Relaxed structures from a DFT study of Ti-Si divacancy in TiSi2 (Fddd)

They can include metastable forms and reference structures, such as a clean host or a free molecule. Learned potentials proposed many of the starting structures, and made any amorphous part.

A periodic cell (Si63Ti31), relaxed in r2SCAN:
94
Lattice="0 8.2276 8.5219 0 -8.2276 8.5219 9.5573 -8.2276 0" pbc="T T T"
Ti 8.359 -6.146 2.116
Si 5.972 -4.833 2.134
Si 3.584 -3.393 2.124
Ti 1.206 -2.088 2.103
Si 8.445 -8.871 2.222
Si 1.111 0.635 2.223
Si 9.543 -11.001 4.249
Si 7.168 -9.591 4.247
Si 7.074 -6.85 4.188
Si 2.412 -1.354 4.221
Si 4.768 -5.442 4.26
Ti 2.387 -4.115 4.257
Ti 7.173 -4.13 4.272
Si 4.765 -2.775 4.256
Ti 4.771 -0.002 4.257
Si 2.378 1.358 4.282
Si 0.011 2.773 4.268
Si 1.185 -0.69 6.33
Si 8.367 -13.072 6.39
Ti 8.363 -10.29 6.398
Si 6.076 -8.872 6.364
Si 3.578 -7.503 6.393
Ti 1.194 -6.17 6.39
Ti 5.947 -6.155 6.39
Si 8.367 -4.941 6.408
Si 3.57 -4.828 6.392
Si 1.187 -3.365 6.386
Si 5.969 -3.391 6.392
Ti 8.365 -2.079 6.388
Ti 3.562 -2.035 6.376
Si 5.984 -0.719 6.388
Si 3.586 0.715 6.395
Ti 1.21 2.072 6.422
Si 1.203 4.833 6.394
Si 7.165 -13.689 8.515
Ti 4.784 -12.34 8.519
Ti 9.554 -12.346 8.522
Si 7.172 -10.994 8.519
Si 4.807 -9.554 8.505
Si 9.556 -9.493 8.488
Ti 2.38 -8.22 8.531
Ti 7.191 -8.202 8.519
Si 0.013 -6.907 8.533
Si 4.773 -6.897 8.524
Si 9.552 -6.893 8.542
Si 2.378 -5.454 8.53
Si 7.19 -5.478 8.505
Ti 4.777 -4.12 8.52
Si 2.38 -2.773 8.514
Si 7.177 -2.773 8.526
Si 4.779 -1.333 8.511
Si 9.545 -1.32 8.527
Ti 2.397 -0.002 8.525
Ti 7.18 -0.007 8.529
Si 4.781 1.346 8.52
Si 2.391 2.767 8.533
Ti 0.008 4.125 8.524
Si 2.407 5.473 8.503
Si 8.358 -11.613 10.649
Si 3.594 -8.948 10.633
Si 5.97 -4.839 10.648
Ti 1.192 -2.047 10.646
Ti 5.989 -2.042 10.649
Si 1.183 0.728 10.649
Si 5.96 0.7 10.631
Si 1.192 3.39 10.65
Ti 5.979 -10.289 10.651
Si 8.361 -8.95 10.661
Si 5.983 -7.507 10.653
Ti 3.563 -6.197 10.664
Ti 8.358 -6.168 10.671
Si 1.198 -4.849 10.657
Si 3.586 -3.392 10.651
Si 8.361 -3.379 10.651
Si 3.579 -0.723 10.654
Ti 3.577 2.063 10.652
Si 7.17 -9.583 12.785
Si 7.169 -6.891 12.79
Si 4.767 -5.45 12.782
Ti 2.395 -4.109 12.784
Ti 7.171 -4.133 12.779
Si 0.009 -2.818 12.78
Si 4.799 -2.783 12.776
Si 2.382 -1.341 12.787
Ti 0.002 0 12.789
Ti 4.774 0.003 12.778
Si 2.383 1.342 12.782
Si 0.003 2.8 12.786
Si 8.366 -7.509 14.919
Ti 5.976 -6.169 14.912
Si 3.592 -4.83 14.913
Si 5.986 -3.392 14.912
Ti 3.608 -2.043 14.901
Si 1.196 -0.721 14.92

A periodic cell (Si63Ti31), relaxed in r2SCAN:
94
Lattice="0 8.2276 8.5219 0 -8.2276 8.5219 9.5573 -8.2276 0" pbc="T T T"
Si 8.361 -8.937 2.111
Ti 8.371 -6.157 2.122
Si 5.97 -4.837 2.127
Si 3.579 -3.394 2.121
Ti 1.192 -2.059 2.124
Si 1.204 0.726 2.139
Ti 9.534 -8.228 4.243
Si 7.17 -6.92 4.244
Si 7.19 -9.53 4.273
Si 4.779 -5.458 4.261
Ti 7.195 -4.151 4.272
Ti 2.397 -4.117 4.262
Si 0.001 -2.783 4.253
Si 4.78 -2.782 4.262
Si 2.386 -1.313 4.253
Ti 4.749 0.026 4.271
Si 0.087 2.745 4.302
Si 2.28 1.425 4.362
Si 8.359 -13.069 6.387
Ti 8.366 -10.299 6.389
Si 6.055 -8.902 6.375
Si 3.588 -7.515 6.39
Ti 1.195 -6.173 6.391
Ti 5.981 -6.177 6.387
Si 8.401 -4.896 6.4
Si 3.579 -4.821 6.389
Si 1.192 -3.371 6.389
Si 5.997 -3.405 6.39
Ti 3.573 -2.06 6.383
Ti 8.366 -2.064 6.388
Si 1.177 -0.749 6.379
Si 5.956 -0.717 6.389
Si 3.566 0.712 6.412
Si 1.2 4.832 6.385
Si 2.308 2.703 8.444
Si 9.556 -15.118 8.522
Si 7.164 -13.681 8.514
Ti 9.548 -12.348 8.511
Si 7.161 -11.008 8.512
Si 4.798 -9.558 8.506
Si 9.535 -9.452 8.491
Ti 2.393 -8.221 8.518
Ti 7.19 -8.195 8.525
Si 4.777 -6.891 8.521
Si 2.396 -5.455 8.517
Si 7.225 -5.499 8.492
Ti 4.785 -4.122 8.509
Si 2.385 -2.786 8.515
Si 7.175 -2.784 8.517
Si 4.779 -1.345 8.514
Ti 2.395 -0.034 8.546
Ti 7.164 -0.002 8.513
Si 4.767 1.336 8.526
Si 0.105 1.376 8.538
Ti 0.001 4.135 8.534
Ti 4.754 4.089 8.506
Si 2.391 5.438 8.509
Si 0.001 6.893 8.515
Si 8.364 -11.615 10.648
Ti 5.974 -10.283 10.649
Si 1.191 -4.84 10.643
Si 5.978 -4.837 10.64
Si 3.595 -3.406 10.63
Ti 1.192 -2.048 10.639
Ti 3.575 2.068 10.645
Si 1.21 3.38 10.645
Si 3.583 -8.951 10.651
Si 8.361 -8.945 10.665
Si 5.974 -7.505 10.654
Ti 3.573 -6.18 10.662
Ti 8.372 -6.173 10.667
Si 8.362 -3.405 10.659
Ti 5.982 -2.055 10.651
Si 3.589 -0.705 10.661
Si 1.188 0.735 10.673
Si 5.981 0.729 10.658
Ti 2.404 -4.072 12.747
Si 7.158 -9.57 12.792
Ti 9.55 -8.225 12.804
Si 7.168 -6.893 12.792
Si 4.773 -5.444 12.772
Ti 7.17 -4.116 12.784
Si 0.005 -2.803 12.783
Si 4.78 -2.773 12.78
Si 2.382 -1.33 12.781
Ti 4.772 -0.008 12.783
Si 2.394 1.343 12.789
Si 0.003 2.775 12.787
Si 8.358 -7.516 14.92
Ti 5.951 -6.168 14.913
Si 3.561 -4.826 14.887
Si 5.96 -3.389 14.91
Ti 3.595 -2.043 14.91
Si 1.196 -0.743 14.916

A periodic cell (Si63Ti31), relaxed in r2SCAN:
94
Lattice="0 8.2276 8.5219 0 -8.2276 8.5219 9.5573 -8.2276 0" pbc="T T T"
Si 8.357 -8.966 2.124
Ti 8.37 -6.155 2.111
Si 5.983 -4.827 2.122
Si 3.584 -3.388 2.129
Ti 1.181 -2.062 2.145
Si 1.195 0.713 2.127
Si 7.243 -9.614 4.338
Ti 9.534 -8.18 4.265
Si 7.19 -6.922 4.251
Si 9.527 -5.478 4.288
Si 4.773 -5.449 4.262
Ti 2.369 -4.09 4.269
Ti 7.164 -4.118 4.269
Si 4.782 -2.774 4.258
Si 2.381 -1.347 4.255
Si 2.388 1.347 4.26
Si 9.452 -10.907 4.362
Si 8.363 -13.047 6.39
Si 5.978 -8.919 6.399
Si 3.596 -7.512 6.387
Ti 1.192 -6.174 6.389
Ti 5.966 -6.179 6.38
Si 8.363 -4.908 6.389
Si 3.561 -4.827 6.387
Si 1.18 -3.388 6.411
Si 5.976 -3.409 6.392
Ti 3.563 -2.052 6.389
Ti 8.363 -2.064 6.39
Si 1.19 -0.691 6.38
Si 5.973 -0.72 6.383
Si 3.572 0.716 6.392
Ti 1.202 2.049 6.399
Si 1.192 4.819 6.387
Si 7.274 -10.906 8.417
Si 9.483 -9.613 8.441
Si 9.556 -15.129 8.517
Si 7.167 -13.664 8.51
Ti 4.799 -12.317 8.51
Si 4.787 -9.574 8.524
Ti 2.389 -8.22 8.521
Ti 7.191 -8.18 8.515
Si 4.78 -6.881 8.519
Si 9.535 -6.922 8.528
Si 2.385 -5.45 8.522
Si 7.198 -5.478 8.491
Ti 0.008 -4.153 8.55
Ti 4.779 -4.119 8.511
Si 2.384 -2.779 8.527
Si 7.169 -2.788 8.521
Si 4.787 -1.332 8.515
Ti 2.383 -0.021 8.523
Ti 7.163 -0.002 8.509
Si 4.78 1.335 8.517
Si 2.395 2.779 8.517
Ti 0.004 4.109 8.511
Si 2.386 5.454 8.521
Si 0.004 6.886 8.519
Si 8.344 -11.601 10.645
Ti 5.988 -10.289 10.634
Si 5.973 -4.823 10.625
Ti 1.182 -2.047 10.639
Si 1.171 0.734 10.638
Si 8.369 -8.966 10.656
Si 3.584 -8.948 10.651
Si 5.973 -7.515 10.653
Ti 3.584 -6.176 10.651
Ti 8.355 -6.155 10.669
Si 1.196 -4.823 10.676
Si 3.584 -3.401 10.651
Si 8.382 -3.373 10.656
Ti 5.986 -2.047 10.662
Si 3.584 -0.727 10.651
Si 5.997 0.734 10.663
Ti 3.584 2.058 10.65
Si 1.185 3.4 10.658
Si 7.164 -9.57 12.782
Ti 4.779 -8.22 12.781
Si 7.17 -6.902 12.784
Si 4.784 -5.45 12.779
Ti 7.161 -4.153 12.751
Ti 2.39 -4.119 12.79
Si -0.001 -2.788 12.78
Si 4.784 -2.779 12.774
Si 2.381 -1.332 12.787
Ti 0.005 -0.002 12.793
Ti 4.785 -0.021 12.778
Si 2.388 1.335 12.784
Si 0.001 2.792 12.791
Si 8.363 -7.489 14.912
Ti 5.977 -6.174 14.912
Si 3.607 -4.827 14.914
Si 5.989 -3.388 14.89
Ti 3.605 -2.052 14.912
Si 1.195 -0.72 14.918

A periodic cell (Si63Ti31), relaxed in r2SCAN:
94
Lattice="0 8.2276 8.5219 0 -8.2276 8.5219 9.5573 -8.2276 0" pbc="T T T"
Si 8.35 -8.961 2.142
Ti 8.362 -6.17 2.127
Si 5.978 -4.834 2.123
Si 3.581 -3.39 2.137
Ti 1.187 -2.067 2.131
Si 1.183 0.709 2.117
Si 9.459 -10.964 4.323
Si 7.26 -9.661 4.34
Si 7.172 -6.916 4.262
Si 9.555 -5.451 4.254
Si 4.769 -5.448 4.266
Ti 7.164 -4.107 4.258
Ti 2.35 -4.047 4.291
Si 4.787 -2.774 4.252
Si 2.369 -1.306 4.277
Ti 0.014 -0.019 4.267
Ti 4.772 -0.004 4.267
Si 2.358 1.291 4.277
Si 8.379 -13.08 6.383
Si 5.993 -8.938 6.409
Si 3.601 -7.508 6.385
Si 8.379 -7.489 6.394
Ti 1.19 -6.206 6.385
Ti 5.973 -6.165 6.386
Si 8.361 -4.858 6.386
Si 3.535 -4.812 6.389
Si 5.988 -3.405 6.39
Si 1.064 -2.051 6.386
Ti 3.635 -2.056 6.388
Ti 8.365 -2.056 6.388
Si 5.988 -0.707 6.386
Si 3.535 0.701 6.387
Ti 1.19 2.093 6.391
Si 1.197 4.849 6.384
Si 7.259 -10.906 8.435
Si 9.555 -15.117 8.522
Si 7.172 -13.651 8.514
Ti 4.807 -12.308 8.511
Si 4.787 -9.556 8.523
Si 9.459 -9.603 8.453
Ti 2.385 -8.219 8.508
Si 4.772 -6.881 8.517
Si 2.358 -5.402 8.498
Si 7.171 -5.441 8.517
Ti 0.014 -4.093 8.509
Ti 4.772 -4.108 8.509
Si 2.368 -2.805 8.498
Si 7.168 -2.773 8.516
Si 4.787 -1.338 8.524
Ti 2.35 -0.064 8.485
Ti 7.164 -0.005 8.518
Si 0.021 1.255 8.502
Si 4.769 1.336 8.51
Si 2.4 2.772 8.514
Ti 0.012 4.112 8.503
Si 2.389 5.456 8.517
Si 0 6.89 8.523
Ti 7.157 -8.185 8.554
Si 8.35 -11.606 10.634
Ti 5.982 -10.295 10.64
Ti 3.562 -6.17 10.649
Ti 8.371 -6.17 10.649
Si 5.958 -4.817 10.632
Si 3.574 -3.383 10.647
Si 8.362 -3.38 10.628
Ti 1.187 -2.045 10.645
Si 3.581 -0.722 10.639
Si 1.206 0.723 10.649
Ti 3.586 2.058 10.649
Si 1.206 3.393 10.649
Si 3.575 -8.956 10.65
Si 8.362 -8.96 10.67
Si 5.958 -7.522 10.666
Si 1.183 -4.821 10.659
Ti 5.982 -2.045 10.658
Si 5.978 0.722 10.653
Ti 7.157 -4.154 12.744
Si 7.168 -9.567 12.782
Si 7.171 -6.899 12.781
Si 4.772 -5.459 12.781
Ti 2.386 -4.121 12.79
Si 0 -2.775 12.775
Si 4.787 -2.784 12.775
Si 2.389 -1.341 12.781
Ti 0.012 0.003 12.795
Ti 4.807 -0.032 12.787
Si 2.4 1.344 12.784
Si 0.021 2.861 12.796
Si 8.362 -7.481 14.911
Ti 5.974 -6.175 14.912
Si 3.601 -4.832 14.913
Si 5.993 -3.402 14.889
Ti 3.599 -2.056 14.91
Si 1.197 -0.734 14.913

A periodic cell (Si63Ti31), relaxed in r2SCAN:
94
Lattice="0 8.2276 8.5219 0 -8.2276 8.5219 9.5573 -8.2276 0" pbc="T T T"
Ti 8.367 -6.132 2.097
Si 5.982 -4.815 2.119
Si 3.581 -3.392 2.125
Ti 1.194 -2.098 2.113
Si 8.439 -8.901 2.198
Si 1.108 0.61 2.235
Si 7.097 -6.785 4.194
Si 2.437 -1.358 4.194
Si 9.459 -10.995 4.308
Si 7.283 -9.68 4.348
Ti 4.795 -8.242 4.262
Si 9.548 -5.496 4.276
Si 4.78 -5.441 4.253
Ti 2.351 -4.087 4.268
Ti 7.168 -4.092 4.266
Si 4.773 -2.776 4.263
Ti 4.777 -0.002 4.263
Si 2.41 1.364 4.267
Ti 8.496 -7.947 6.102
Si 1.31 -0.63 6.295
Si 8.363 -13.065 6.392
Si 6.006 -8.919 6.441
Si 3.588 -7.503 6.391
Ti 1.194 -6.178 6.386
Ti 5.961 -6.176 6.38
Si 8.365 -5.033 6.396
Si 3.571 -4.839 6.383
Si 1.159 -3.389 6.416
Si 5.968 -3.409 6.394
Ti 8.366 -2.084 6.382
Ti 3.546 -2.036 6.38
Si 5.992 -0.727 6.383
Si 3.591 0.728 6.404
Ti 1.243 2.084 6.416
Si 1.188 4.818 6.377
Si 9.429 -9.611 8.327
Si 7.167 -13.667 8.508
Ti 4.802 -12.319 8.51
Si 7.254 -10.948 8.457
Si 4.793 -9.566 8.526
Ti 2.376 -8.217 8.528
Si 0.015 -6.918 8.533
Si 4.772 -6.895 8.522
Si 9.472 -6.897 8.455
Si 2.377 -5.454 8.525
Si 7.168 -5.462 8.514
Ti 4.773 -4.119 8.522
Si 2.379 -2.788 8.52
Si 7.167 -2.772 8.528
Si 4.789 -1.328 8.516
Si 9.543 -1.327 8.521
Ti 2.4 -0.017 8.536
Ti 7.175 -0.006 8.521
Si 4.783 1.34 8.523
Si 2.392 2.766 8.541
Ti 0.007 4.122 8.51
Si 2.391 5.465 8.495
Ti 7.142 -8.188 8.575
Ti 0 -4.153 8.556
Si 8.352 -11.594 10.649
Ti 5.987 -10.29 10.645
Si 8.385 -8.957 10.642
Si 3.596 -8.928 10.632
Si 5.963 -4.824 10.641
Si 8.368 -3.371 10.641
Ti 1.177 -2.031 10.612
Si 1.154 0.732 10.617
Si 5.974 -7.521 10.68
Ti 3.572 -6.185 10.654
Ti 8.352 -6.174 10.654
Si 1.199 -4.856 10.668
Si 3.589 -3.386 10.655
Ti 6.012 -2.018 10.682
Si 3.587 -0.724 10.66
Si 5.995 0.709 10.658
Ti 3.581 2.056 10.652
Si 1.178 3.387 10.652
Si 7.177 -9.572 12.778
Si 7.175 -6.899 12.789
Si 4.773 -5.458 12.785
Si 9.55 -5.429 12.788
Ti 7.166 -4.159 12.757
Ti 2.391 -4.122 12.78
Si 0.014 -2.81 12.769
Si 4.81 -2.789 12.779
Si 2.38 -1.344 12.783
Ti 0.009 -0.003 12.786
Si 2.385 1.334 12.777
Si 8.369 -7.487 14.917
Ti 5.979 -6.178 14.914
Si 3.597 -4.824 14.916
Si 6.011 -3.409 14.896
Ti 3.625 -2.049 14.902
Si 1.195 -0.718 14.917

A periodic cell (Si63Ti31), relaxed in r2SCAN:
94
Lattice="0 8.2276 8.5219 0 -8.2276 8.5219 9.5573 -8.2276 0" pbc="T T T"
Si 8.333 -8.997 2.109
Ti 8.344 -6.181 2.126
Si 5.956 -4.825 2.128
Si 3.575 -3.375 2.124
Ti 1.169 -2.034 2.175
Si 7.001 -6.793 4.189
Si 2.482 -1.383 4.23
Si 7.078 -9.613 4.289
Si 4.748 -5.433 4.259
Ti 2.383 -4.123 4.251
Ti 7.175 -4.141 4.27
Si 0 -2.959 4.259
Si 4.78 -2.793 4.261
Si 0.001 -0.167 4.262
Si 2.556 1.433 4.328
Si 0.001 2.759 4.26
Ti 8.391 -10.26 6.344
Si 8.369 -13.07 6.4
Si 6.045 -8.864 6.392
Si 3.575 -7.499 6.392
Ti 1.198 -6.169 6.378
Ti 5.938 -6.147 6.394
Si 8.368 -4.936 6.408
Si 3.567 -4.828 6.401
Si 1.2 -3.381 6.394
Si 5.979 -3.391 6.395
Ti 8.379 -2.069 6.402
Ti 3.573 -2.04 6.383
Si 1.23 -0.772 6.41
Si 5.994 -0.721 6.387
Si 3.619 0.71 6.413
Ti 1.216 2.047 6.393
Si 1.213 4.833 6.398
Si 7.175 -13.667 8.524
Ti 4.78 -12.322 8.52
Ti 9.552 -12.329 8.521
Si 7.173 -10.977 8.509
Si 4.78 -9.541 8.52
Si 9.528 -9.486 8.496
Ti 2.371 -8.189 8.52
Ti 7.189 -8.189 8.521
Si 0.006 -6.881 8.505
Si 4.78 -6.889 8.52
Si 9.553 -6.881 8.536
Si 2.36 -5.475 8.542
Si 7.199 -5.476 8.499
Ti 4.78 -4.116 8.52
Si 2.383 -2.769 8.516
Si 7.176 -2.769 8.525
Si 4.78 -1.32 8.52
Ti 2.392 0.016 8.523
Ti 7.167 0.015 8.518
Si 4.78 1.367 8.52
Si 2.385 2.789 8.516
Ti 0.008 4.126 8.52
Si 2.387 5.478 8.532
Si 0.033 6.968 8.545
Si 8.347 -11.623 10.643
Ti 5.958 -10.268 10.648
Si 3.516 -8.866 10.647
Si 5.984 -7.5 10.648
Ti 3.621 -6.148 10.646
Si 1.192 -4.937 10.633
Si 5.992 -4.829 10.64
Si 3.581 -3.392 10.645
Si 8.359 -3.382 10.646
Ti 1.181 -2.07 10.638
Si 1.179 0.726 10.642
Si 5.94 0.708 10.626
Ti 3.57 2.07 10.643
Si 1.19 3.384 10.64
Si 8.351 -8.949 10.659
Ti 8.361 -6.169 10.663
Ti 5.987 -2.04 10.657
Si 3.566 -0.721 10.653
Si 7.176 -9.588 12.786
Ti 4.785 -8.229 12.781
Si 7.173 -6.896 12.787
Si 4.81 -5.434 12.781
Ti 2.385 -4.141 12.771
Ti 7.176 -4.124 12.789
Si 0.001 -2.829 12.781
Si 4.78 -2.793 12.779
Si 2.383 -1.36 12.777
Ti 0.001 -0.015 12.781
Ti 4.775 -0.001 12.781
Si 2.386 1.333 12.775
Si 0.001 2.749 12.781
Si 8.381 -7.502 14.92
Ti 5.99 -6.157 14.919
Si 3.604 -4.824 14.912
Si 5.986 -3.375 14.917
Ti 3.602 -2.04 14.914
Si 1.208 -0.721 14.903
